Relaxed crystal structures

AcB2C2 (P4/mbm), relaxed in r2SCAN:
{"group": "P4/mbm", "cell": {"a": 5.422, "c": 4.242}, "sites": [["Ac", "2a", 0, 0, 0], ["B", "4h", 0.1387, 0.6387, 0.5], ["C", "4h", 0.3397, 0.8397, 0.5]]}

AcB2C2 (I4/mcm), relaxed in r2SCAN:
{"group": "I4/mcm", "cell": {"a": 5.421, "c": 8.489}, "sites": [["Ac", "4a", 0, 0, 0.25], ["B", "8h", 0.1388, 0.6388, 0], ["C", "8h", 0.3397, 0.8397, 0]]}

TmB2C2 (I4/mcm), relaxed in r2SCAN:
{"group": "I4/mcm", "cell": {"a": 5.304, "c": 6.983}, "sites": [["Tm", "4a", 0, 0, 0.25], ["B", "8h", 0.136, 0.636, 0], ["C", "8h", 0.3369, 0.8369, 0]]}

YbAl2C2 (P-3m1), relaxed in r2SCAN:
{"group": "P-3m1", "cell": {"a": 3.455, "c": 6.075}, "sites": [["Yb", "1a", 0, 0, 0], ["Al", "2d", "1/3", "2/3", 0.6379], ["C", "2d", "1/3", "2/3", 0.2849]]}
